Relaxed surfaces of TlRh3O6 (Cmmm)

Miller indices refer to the conventional cell with roughly a = 7.2 Å, b = 10.3 Å, c = 3.1 Å. A slab's termination, or an adsorbate's site, needn't be the most stable one. Unless it was free, the lattice is the bulk crystal's, which may come from another functional.

A (021) slab (72 O, 36 Rh and 12 Tl atoms), relaxed in RPBE:
120
Lattice="7.304 0 0 0 24.6539 0 0 0 21.2528" pbc="T T F"
O 2.272 4.507 7.409
O 5.032 4.507 7.409
O 1.38 10.671 7.409
O 5.924 10.671 7.409
O 2.272 16.834 7.409
O 5.032 16.834 7.409
O 1.38 22.998 7.409
O 5.924 22.998 7.409
O 0 0.752 7.484
O 3.652 6.915 7.484
O 0 13.078 7.484
O 3.652 19.242 7.484
Tl 0 3.193 7.672
Tl 3.652 9.356 7.672
Tl 0 15.519 7.672
Tl 3.652 21.683 7.672
Rh 1.779 0.133 7.987
Rh 5.525 0.133 7.987
Rh 1.873 6.297 7.987
Rh 5.431 6.297 7.987
Rh 1.779 12.46 7.987
Rh 5.525 12.46 7.987
Rh 1.873 18.624 7.987
Rh 5.431 18.624 7.987
Rh 3.652 3.407 8.147
Rh 0 9.57 8.147
Rh 3.652 15.734 8.147
Rh 0 21.897 8.147
O 0 5.655 8.249
O 3.652 11.819 8.249
O 0 17.982 8.249
O 3.652 24.146 8.249
O 2.231 2.078 8.652
O 5.073 2.078 8.652
O 1.421 8.241 8.652
O 5.884 8.241 8.652
O 2.231 14.405 8.652
O 5.073 14.405 8.652
O 1.421 20.568 8.652
O 5.884 20.568 8.652
O 2.182 6.069 9.962
O 5.122 6.069 9.962
O 1.47 12.233 9.962
O 5.834 12.233 9.962
O 2.182 18.396 9.962
O 5.122 18.396 9.962
O 1.47 24.56 9.962
O 5.834 24.56 9.962
O 0 2.469 10.208
O 3.652 8.633 10.208
O 0 14.796 10.208
O 3.652 20.959 10.208
Rh 1.826 1.798 10.626
Rh 5.478 1.798 10.626
Tl 0 4.879 10.626
Rh 3.652 4.879 10.626
Rh 1.826 7.961 10.626
Rh 5.478 7.961 10.626
Rh 0 11.043 10.626
Tl 3.652 11.043 10.626
Rh 1.826 14.125 10.626
Rh 5.478 14.125 10.626
Tl 0 17.206 10.626
Rh 3.652 17.206 10.626
Rh 1.826 20.288 10.626
Rh 5.478 20.288 10.626
Rh 0 23.37 10.626
Tl 3.652 23.37 10.626
O 3.652 1.126 11.045
O 0 7.29 11.045
O 3.652 13.453 11.045
O 0 19.617 11.045
O 2.182 3.69 11.29
O 5.122 3.69 11.29
O 1.47 9.853 11.29
O 5.834 9.853 11.29
O 2.182 16.017 11.29
O 5.122 16.017 11.29
O 1.47 22.18 11.29
O 5.834 22.18 11.29
O 1.421 1.517 12.601
O 5.884 1.517 12.601
O 2.231 7.681 12.601
O 5.073 7.681 12.601
O 1.421 13.844 12.601
O 5.884 13.844 12.601
O 2.231 20.008 12.601
O 5.073 20.008 12.601
O 0 4.103 13.003
O 3.652 10.267 13.003
O 0 16.43 13.003
O 3.652 22.594 13.003
Rh 0 0.189 13.105
Rh 3.652 6.352 13.105
Rh 0 12.516 13.105
Rh 3.652 18.679 13.105
Rh 1.873 3.462 13.266
Rh 5.431 3.462 13.266
Rh 1.779 9.625 13.266
Rh 5.525 9.625 13.266
Rh 1.873 15.789 13.266
Rh 5.431 15.789 13.266
Rh 1.779 21.952 13.266
Rh 5.525 21.952 13.266
Tl 3.652 0.403 13.581
Tl 0 6.566 13.581
Tl 3.652 12.73 13.581
Tl 0 18.893 13.581
O 3.652 2.844 13.769
O 2.272 5.251 13.844
O 5.032 5.251 13.844
O 0 9.007 13.769
O 1.38 11.415 13.844
O 5.924 11.415 13.844
O 3.652 15.171 13.769
O 2.272 17.578 13.844
O 5.032 17.578 13.844
O 0 21.334 13.769
O 1.38 23.742 13.844
O 5.924 23.742 13.844

A (021) slab with O added as an adsorbate (73 O, 36 Rh and 12 Tl atoms), relaxed in RPBE with the first 68 atoms held:
121
Lattice="7.304 0 0 0 24.6539 0 0 0 21.2528" pbc="T T F"
O 0 0.752 6.234
O 2.272 4.507 6.159
O 5.032 4.507 6.159
O 3.652 6.915 6.234
O 1.38 10.671 6.159
O 5.924 10.671 6.159
O 0 13.078 6.234
O 2.272 16.834 6.159
O 5.032 16.834 6.159
O 3.652 19.242 6.234
O 1.38 22.998 6.159
O 5.924 22.998 6.159
Tl 0 3.193 6.422
Tl 3.652 9.356 6.422
Tl 0 15.519 6.422
Tl 3.652 21.683 6.422
Rh 1.779 0.133 6.737
Rh 5.525 0.133 6.737
Rh 1.873 6.297 6.737
Rh 5.431 6.297 6.737
Rh 1.779 12.46 6.737
Rh 5.525 12.46 6.737
Rh 1.873 18.624 6.737
Rh 5.431 18.624 6.737
Rh 3.652 3.407 6.897
Rh 0 9.57 6.897
Rh 3.652 15.734 6.897
Rh 0 21.897 6.897
O 0 5.655 6.999
O 3.652 11.819 6.999
O 0 17.982 6.999
O 3.652 24.146 6.999
O 2.231 2.078 7.402
O 5.073 2.078 7.402
O 1.421 8.241 7.402
O 5.884 8.241 7.402
O 2.231 14.405 7.402
O 5.073 14.405 7.402
O 1.421 20.568 7.402
O 5.884 20.568 7.402
O 2.182 6.069 8.712
O 5.122 6.069 8.712
O 1.47 12.233 8.712
O 5.834 12.233 8.712
O 2.182 18.396 8.712
O 5.122 18.396 8.712
O 1.47 24.56 8.712
O 5.834 24.56 8.712
O 0 2.469 8.958
O 3.652 8.633 8.958
O 0 14.796 8.958
O 3.652 20.959 8.958
Rh 1.826 1.798 9.376
Rh 5.478 1.798 9.376
Tl 0 4.879 9.376
Rh 3.652 4.879 9.376
Rh 1.826 7.961 9.376
Rh 5.478 7.961 9.376
Rh 0 11.043 9.376
Tl 3.652 11.043 9.376
Rh 1.826 14.125 9.376
Rh 5.478 14.125 9.376
Tl 0 17.206 9.376
Rh 3.652 17.206 9.376
Rh 1.826 20.288 9.376
Rh 5.478 20.288 9.376
Rh 0 23.37 9.376
Tl 3.652 23.37 9.376
O 3.652 1.127 9.795
O 0.001 7.286 9.795
O 3.655 13.453 9.8
O 0 19.618 9.795
O 2.182 3.69 10.038
O 5.124 3.691 10.039
O 5.831 9.858 10.04
O 2.183 16.017 10.039
O 5.122 16.017 10.043
O 1.47 22.18 10.04
O 5.834 22.181 10.04
O 1.458 9.827 10.072
O 2.23 7.669 11.307
O 5.076 7.674 11.343
O 1.425 13.849 11.346
O 1.421 1.519 11.351
O 5.884 1.519 11.351
O 5.882 13.831 11.371
O 2.232 20.009 11.35
O 5.072 20.009 11.35
O 0.002 4.115 11.748
O 0.001 16.435 11.748
O 3.652 22.597 11.748
O 3.707 10.271 11.771
Rh 0 12.509 11.809
Rh 0.001 0.19 11.856
Rh 3.66 6.351 11.856
Rh 3.651 18.68 11.855
Rh 1.872 3.47 12.013
Rh 5.432 3.464 12.013
Rh 5.539 9.605 12.002
Rh 1.877 15.787 12.014
Rh 5.433 15.797 12.018
Rh 1.779 21.954 12.015
Rh 5.525 21.954 12.015
Rh 1.868 9.556 12.211
Tl 3.651 0.406 12.333
Tl 3.717 12.732 12.326
Tl 0 18.895 12.333
Tl 0.014 6.571 12.393
O 1.44 11.382 12.397
O 3.652 2.845 12.513
O 7.271 8.966 12.54
O 3.655 15.174 12.52
O 0 21.336 12.518
O 5.033 5.247 12.596
O 2.274 5.256 12.59
O 5.958 11.398 12.585
O 2.271 17.579 12.592
O 5.035 17.585 12.595
O 1.381 23.744 12.593
O 5.923 23.744 12.593
O 2.382 8.83 13.738

A (021) slab with Cl added as an adsorbate (1 Cl, 72 O, 36 Rh and 12 Tl atoms), relaxed in RPBE with the first 68 atoms held:
121
Lattice="7.304 0 0 0 24.6539 0 0 0 21.2528" pbc="T T F"
O 0 0.752 6.234
O 2.272 4.507 6.159
O 5.032 4.507 6.159
O 3.652 6.915 6.234
O 1.38 10.671 6.159
O 5.924 10.671 6.159
O 0 13.078 6.234
O 2.272 16.834 6.159
O 5.032 16.834 6.159
O 3.652 19.242 6.234
O 1.38 22.998 6.159
O 5.924 22.998 6.159
Tl 0 3.193 6.422
Tl 3.652 9.356 6.422
Tl 0 15.519 6.422
Tl 3.652 21.683 6.422
Rh 1.779 0.133 6.737
Rh 5.525 0.133 6.737
Rh 1.873 6.297 6.737
Rh 5.431 6.297 6.737
Rh 1.779 12.46 6.737
Rh 5.525 12.46 6.737
Rh 1.873 18.624 6.737
Rh 5.431 18.624 6.737
Rh 3.652 3.407 6.897
Rh 0 9.57 6.897
Rh 3.652 15.734 6.897
Rh 0 21.897 6.897
O 0 5.655 6.999
O 3.652 11.819 6.999
O 0 17.982 6.999
O 3.652 24.146 6.999
O 2.231 2.078 7.402
O 5.073 2.078 7.402
O 1.421 8.241 7.402
O 5.884 8.241 7.402
O 2.231 14.405 7.402
O 5.073 14.405 7.402
O 1.421 20.568 7.402
O 5.884 20.568 7.402
O 2.182 6.069 8.712
O 5.122 6.069 8.712
O 1.47 12.233 8.712
O 5.834 12.233 8.712
O 2.182 18.396 8.712
O 5.122 18.396 8.712
O 1.47 24.56 8.712
O 5.834 24.56 8.712
O 0 2.469 8.958
O 3.652 8.633 8.958
O 0 14.796 8.958
O 3.652 20.959 8.958
Rh 1.826 1.798 9.376
Rh 5.478 1.798 9.376
Tl 0 4.879 9.376
Rh 3.652 4.879 9.376
Rh 1.826 7.961 9.376
Rh 5.478 7.961 9.376
Rh 0 11.043 9.376
Tl 3.652 11.043 9.376
Rh 1.826 14.125 9.376
Rh 5.478 14.125 9.376
Tl 0 17.206 9.376
Rh 3.652 17.206 9.376
Rh 1.826 20.288 9.376
Rh 5.478 20.288 9.376
Rh 0 23.37 9.376
Tl 3.652 23.37 9.376
O 3.653 1.125 9.794
O 0 7.291 9.794
O 3.652 13.454 9.794
O 0.002 19.62 9.793
O 2.183 3.691 10.039
O 5.122 3.69 10.041
O 1.47 9.853 10.04
O 5.834 9.853 10.04
O 2.182 16.017 10.038
O 5.123 16.017 10.039
O 5.835 22.185 10.037
O 1.463 22.184 10.068
O 1.422 1.521 11.343
O 5.885 13.844 11.35
O 2.246 20.007 11.332
O 5.075 19.998 11.339
O 5.887 1.502 11.363
O 2.232 7.677 11.351
O 5.074 7.678 11.35
O 1.421 13.844 11.351
O 0.001 4.099 11.749
O 3.652 10.265 11.748
O 0.002 16.435 11.749
O 3.679 22.573 11.707
Rh 0.011 0.175 11.824
Rh 3.652 6.344 11.852
Rh 0 12.513 11.853
Rh 3.661 18.675 11.855
Rh 1.877 3.453 12.014
Rh 5.431 3.455 12.013
Rh 1.779 9.623 12.015
Rh 5.526 9.624 12.015
Rh 1.875 15.792 12.012
Rh 5.433 15.79 12.014
Rh 5.531 21.932 11.994
Rh 1.828 21.892 12.09
Tl 0 6.561 12.335
Tl 3.652 12.729 12.334
Tl 3.677 0.368 12.369
Tl 0.021 18.891 12.419
O 3.655 2.834 12.512
O 0 9.006 12.517
O 3.653 15.169 12.512
O 7.291 21.299 12.503
O 1.422 23.741 12.508
O 2.273 5.244 12.591
O 5.033 5.246 12.59
O 1.381 11.413 12.592
O 5.923 11.414 12.591
O 2.273 17.577 12.586
O 5.032 17.571 12.597
O 5.948 23.72 12.579
Cl 2.515 21.262 14.251

A (021) slab with Cl added as an adsorbate (1 Cl, 72 O, 36 Rh and 12 Tl atoms), relaxed in RPBE with the first 68 atoms held:
121
Lattice="7.304 0 0 0 24.6539 0 0 0 21.2528" pbc="T T F"
O 0 0.752 6.234
O 2.272 4.507 6.159
O 5.032 4.507 6.159
O 3.652 6.915 6.234
O 1.38 10.671 6.159
O 5.924 10.671 6.159
O 0 13.078 6.234
O 2.272 16.834 6.159
O 5.032 16.834 6.159
O 3.652 19.242 6.234
O 1.38 22.998 6.159
O 5.924 22.998 6.159
Tl 0 3.193 6.422
Tl 3.652 9.356 6.422
Tl 0 15.519 6.422
Tl 3.652 21.683 6.422
Rh 1.779 0.133 6.737
Rh 5.525 0.133 6.737
Rh 1.873 6.297 6.737
Rh 5.431 6.297 6.737
Rh 1.779 12.46 6.737
Rh 5.525 12.46 6.737
Rh 1.873 18.624 6.737
Rh 5.431 18.624 6.737
Rh 3.652 3.407 6.897
Rh 0 9.57 6.897
Rh 3.652 15.734 6.897
Rh 0 21.897 6.897
O 0 5.655 6.999
O 3.652 11.819 6.999
O 0 17.982 6.999
O 3.652 24.146 6.999
O 2.231 2.078 7.402
O 5.073 2.078 7.402
O 1.421 8.241 7.402
O 5.884 8.241 7.402
O 2.231 14.405 7.402
O 5.073 14.405 7.402
O 1.421 20.568 7.402
O 5.884 20.568 7.402
O 2.182 6.069 8.712
O 5.122 6.069 8.712
O 1.47 12.233 8.712
O 5.834 12.233 8.712
O 2.182 18.396 8.712
O 5.122 18.396 8.712
O 1.47 24.56 8.712
O 5.834 24.56 8.712
O 0 2.469 8.958
O 3.652 8.633 8.958
O 0 14.796 8.958
O 3.652 20.959 8.958
Rh 1.826 1.798 9.376
Rh 5.478 1.798 9.376
Tl 0 4.879 9.376
Rh 3.652 4.879 9.376
Rh 1.826 7.961 9.376
Rh 5.478 7.961 9.376
Rh 0 11.043 9.376
Tl 3.652 11.043 9.376
Rh 1.826 14.125 9.376
Rh 5.478 14.125 9.376
Tl 0 17.206 9.376
Rh 3.652 17.206 9.376
Rh 1.826 20.288 9.376
Rh 5.478 20.288 9.376
Rh 0 23.37 9.376
Tl 3.652 23.37 9.376
O 3.652 1.121 9.787
O 0 7.291 9.794
O 3.652 13.454 9.795
O 0 19.616 9.795
O 2.182 3.689 10.04
O 5.122 3.689 10.04
O 1.47 9.853 10.04
O 5.834 9.853 10.04
O 2.181 16.018 10.039
O 5.123 16.018 10.039
O 1.436 22.177 10.08
O 5.868 22.177 10.08
O 1.415 1.498 11.35
O 5.889 1.498 11.35
O 2.248 20.003 11.331
O 5.056 20.003 11.331
O 2.232 7.675 11.35
O 5.072 7.675 11.35
O 1.419 13.849 11.352
O 5.885 13.849 11.352
O 3.652 22.611 11.58
O 0 4.089 11.748
O 3.652 10.266 11.748
O 0 16.452 11.749
Rh 0 0.143 11.843
Rh 3.652 6.339 11.849
Rh 0 12.516 11.853
Rh 3.652 18.676 11.862
Rh 1.873 3.445 12.011
Rh 5.431 3.445 12.011
Rh 1.778 9.624 12.014
Rh 5.526 9.624 12.014
Rh 1.872 15.8 12.014
Rh 5.432 15.8 12.014
Rh 1.851 21.904 12.042
Rh 5.453 21.904 12.042
Tl 0 6.558 12.335
Tl 3.652 12.735 12.335
Tl 3.652 0.37 12.401
Tl 0 18.925 12.391
O 3.652 2.832 12.51
O 0 9.007 12.515
O 3.652 15.177 12.513
O 2.271 5.238 12.587
O 5.033 5.238 12.587
O 1.381 11.415 12.589
O 5.923 11.415 12.589
O 2.263 17.583 12.596
O 5.041 17.583 12.596
O 0 21.282 12.589
O 1.397 23.715 12.586
O 5.907 23.715 12.586
Cl 3.652 21.351 14.037
